Relaxed structures: MgScPt

In MgScPt, a fraction x of the Mg atoms was replaced by Li. Every composition used one cell of 12 atoms with 4 of these sites, and the atoms and the lattice relaxed.

MgScPt (P21/m), relaxed in r2SCAN (our DFT code):
{"group": "P2_1/m", "cell": {"a": 4.329, "b": 5.595, "c": 5.097, "beta": 115.08}, "sites": [["Mg", "2a", 0, 0, 0], ["Pt", "2e", 0.3918, 0.75, 0.7832], ["Sc", "2e", 0.2973, 0.25, 0.5945]]}

MgScPt (P21/m), relaxed in PBEsol (our DFT code):
{"group": "P2_1/m", "cell": {"a": 4.336, "b": 5.56, "c": 5.036, "beta": 115.45}, "sites": [["Mg", "2a", 0, 0, 0], ["Pt", "2e", 0.3905, 0.75, 0.7804], ["Sc", "2e", 0.2981, 0.25, 0.5961]]}

MgScPt (P21/m), relaxed in vdW-DF3-opt2 (Quantum ESPRESSO):
{"group": "P2_1/m", "cell": {"a": 4.339, "b": 5.588, "c": 5.051, "beta": 115.39}, "sites": [["Mg", "2a", 0, 0, 0], ["Pt", "2e", 0.3891, 0.75, 0.7776], ["Sc", "2e", 0.2987, 0.25, 0.5973]]}

MgScPt (P21/m), relaxed in r2SCAN+SOC (our DFT code):
{"group": "P2_1/m", "cell": {"a": 4.335, "b": 5.574, "c": 5.092, "beta": 115.16}, "sites": [["Mg", "2a", 0, 0, 0], ["Pt", "2e", 0.3922, 0.75, 0.784], ["Sc", "2e", 0.2973, 0.25, 0.5946]]}

MgScPt (P21/m), relaxed in HISS+SOC (our DFT code):
{"group": "P2_1/m", "cell": {"a": 4.35, "b": 5.505, "c": 5.129, "beta": 115.08}, "sites": [["Mg", "2a", 0, 0, 0], ["Pt", "2e", 0.397, 0.75, 0.7936], ["Sc", "2e", 0.2954, 0.25, 0.5907]]}

MgScPt (P21/m), relaxed in HSE06 (our DFT code):
{"group": "P2_1/m", "cell": {"a": 4.346, "b": 5.545, "c": 5.129, "beta": 115.01}, "sites": [["Mg", "2a", 0, 0, 0], ["Pt", "2e", 0.395, 0.75, 0.7894], ["Sc", "2e", 0.2957, 0.25, 0.5912]]}

LiMg3Sc4Pt4 (P-1), relaxed in PBEsol (our DFT code):
{"group": "P-1", "cell": {"a": 5.047, "b": 6.942, "c": 6.948, "alpha": 102.68, "beta": 105.95, "gamma": 105.14}, "sites": [["Li", "1a", 0, 0, 0], ["Mg", "1g", 0, 0.5, 0.5], ["Mg", "2i", 0.0081, 0.2439, 0.7586], ["Pt", "2i", 0.2135, 0.1797, 0.4293], ["Pt", "2i", 0.217, 0.6788, 0.9278], ["Sc", "2i", 0.4042, 0.4761, 0.2277], ["Sc", "2i", 0.4123, 0.9742, 0.7301]]}

LiMgSc2Pt2 (P-1), relaxed in r2SCAN (our DFT code):
{"group": "P-1", "cell": {"a": 4.299, "b": 5.123, "c": 5.339, "alpha": 88.72, "beta": 89.96, "gamma": 65.19}, "sites": [["Li", "1b", 0, 0, 0.5], ["Mg", "1a", 0, 0, 0], ["Pt", "2i", 0.3953, 0.209, 0.2538], ["Sc", "2i", 0.2935, 0.4132, 0.7448]]}

LiMgSc2Pt2 (P-1), relaxed in PBEsol (our DFT code):
{"group": "P-1", "cell": {"a": 4.315, "b": 5.073, "c": 5.274, "alpha": 88.38, "beta": 89.94, "gamma": 64.84}, "sites": [["Li", "1b", 0, 0, 0.5], ["Mg", "1a", 0, 0, 0], ["Pt", "2i", 0.3951, 0.2095, 0.2558], ["Sc", "2i", 0.2935, 0.4132, 0.7456]]}

LiMgSc2Pt2 (P-1), relaxed in vdW-DF3-opt2 (Quantum ESPRESSO):
{"group": "P-1", "cell": {"a": 4.321, "b": 5.088, "c": 5.308, "alpha": 88.57, "beta": 89.93, "gamma": 64.88}, "sites": [["Li", "1b", 0, 0, 0.5], ["Mg", "1a", 0, 0, 0], ["Pt", "2i", 0.3931, 0.2134, 0.2546], ["Sc", "2i", 0.2945, 0.4112, 0.7453]]}

LiMgSc2Pt2 (P-1), relaxed in r2SCAN+SOC (our DFT code):
{"group": "P-1", "cell": {"a": 4.303, "b": 5.111, "c": 5.322, "alpha": 91.2, "beta": 90.01, "gamma": 114.88}, "sites": [["Li", "1b", 0, 0, 0.5], ["Mg", "1a", 0, 0, 0], ["Pt", "2i", 0.3966, 0.7929, 0.2541], ["Sc", "2i", 0.2934, 0.5868, 0.7449]]}

LiMgSc2Pt2 (P-1), relaxed in HISS+SOC (our DFT code):
{"group": "P-1", "cell": {"a": 4.299, "b": 5.141, "c": 5.292, "alpha": 88.72, "beta": 89.93, "gamma": 65.36}, "sites": [["Li", "1b", 0, 0, 0.5], ["Mg", "1a", 0, 0, 0], ["Pt", "2i", 0.3995, 0.2015, 0.2527], ["Sc", "2i", 0.2927, 0.4148, 0.7445]]}

LiMgSc2Pt2 (P-1), relaxed in HSE06 (our DFT code):
{"group": "P-1", "cell": {"a": 4.294, "b": 5.14, "c": 5.332, "alpha": 91.36, "beta": 90.01, "gamma": 114.65}, "sites": [["Li", "1b", 0, 0, 0.5], ["Mg", "1a", 0, 0, 0], ["Pt", "2i", 0.398, 0.7954, 0.2539], ["Sc", "2i", 0.2922, 0.5845, 0.7446]]}

LiMgSc2Pt2 (P-1), relaxed in rev-vdW-DF2 (CP2K):
{"group": "P-1", "cell": {"a": 4.351, "b": 5.095, "c": 5.344, "alpha": 91.71, "beta": 90.04, "gamma": 115.28}, "sites": [["Li", "1b", 0, 0, 0.5], ["Mg", "1a", 0, 0, 0], ["Pt", "2i", 0.3931, 0.786, 0.2569], ["Sc", "2i", 0.2947, 0.5895, 0.7451]]}

Li3MgSc4Pt4 (P-1), relaxed in PBEsol (our DFT code):
{"group": "P-1", "cell": {"a": 5.077, "b": 6.728, "c": 6.731, "alpha": 101.1, "beta": 104.65, "gamma": 106.41}, "sites": [["Li", "1g", 0, 0.5, 0.5], ["Li", "2i", 0.0078, 0.7442, 0.2583], ["Mg", "1a", 0, 0, 0], ["Pt", "2i", 0.2075, 0.1736, 0.4288], ["Pt", "2i", 0.208, 0.6748, 0.9306], ["Sc", "2i", 0.4113, 0.9774, 0.7261], ["Sc", "2i", 0.4178, 0.4807, 0.2301]]}

LiScPt (P21/m), relaxed in r2SCAN (our DFT code):
{"group": "P2_1/m", "cell": {"a": 4.239, "b": 5.157, "c": 5.123, "beta": 114.42}, "sites": [["Li", "2a", 0, 0, 0], ["Pt", "2e", 0.3969, 0.25, 0.794], ["Sc", "2e", 0.2926, 0.75, 0.5851]]}

LiScPt (P21/m), relaxed in PBEsol (our DFT code):
{"group": "P2_1/m", "cell": {"a": 4.24, "b": 5.096, "c": 5.077, "beta": 114.66}, "sites": [["Li", "2a", 0, 0, 0], ["Pt", "2e", 0.398, 0.25, 0.7961], ["Sc", "2e", 0.2919, 0.75, 0.5838]]}

LiScPt (P21/m), relaxed in r2SCAN+SOC (our DFT code):
{"group": "P2_1/m", "cell": {"a": 4.239, "b": 5.145, "c": 5.104, "beta": 114.52}, "sites": [["Li", "2a", 0, 0, 0], ["Pt", "2e", 0.3988, 0.25, 0.7978], ["Sc", "2e", 0.2917, 0.75, 0.5834]]}

LiScPt (P21/m), relaxed in HISS+SOC (our DFT code):
{"group": "P2_1/m", "cell": {"a": 4.199, "b": 5.172, "c": 5.121, "beta": 114.19}, "sites": [["Li", "2a", 0, 0, 0], ["Pt", "2e", 0.4014, 0.25, 0.8029], ["Sc", "2e", 0.2907, 0.75, 0.5815]]}

LiScPt (P21/m), relaxed in HSE06 (our DFT code):
{"group": "P2_1/m", "cell": {"a": 4.182, "b": 5.202, "c": 5.142, "beta": 113.97}, "sites": [["Li", "2a", 0, 0, 0], ["Pt", "2e", 0.3989, 0.25, 0.7977], ["Sc", "2e", 0.2916, 0.75, 0.583]]}
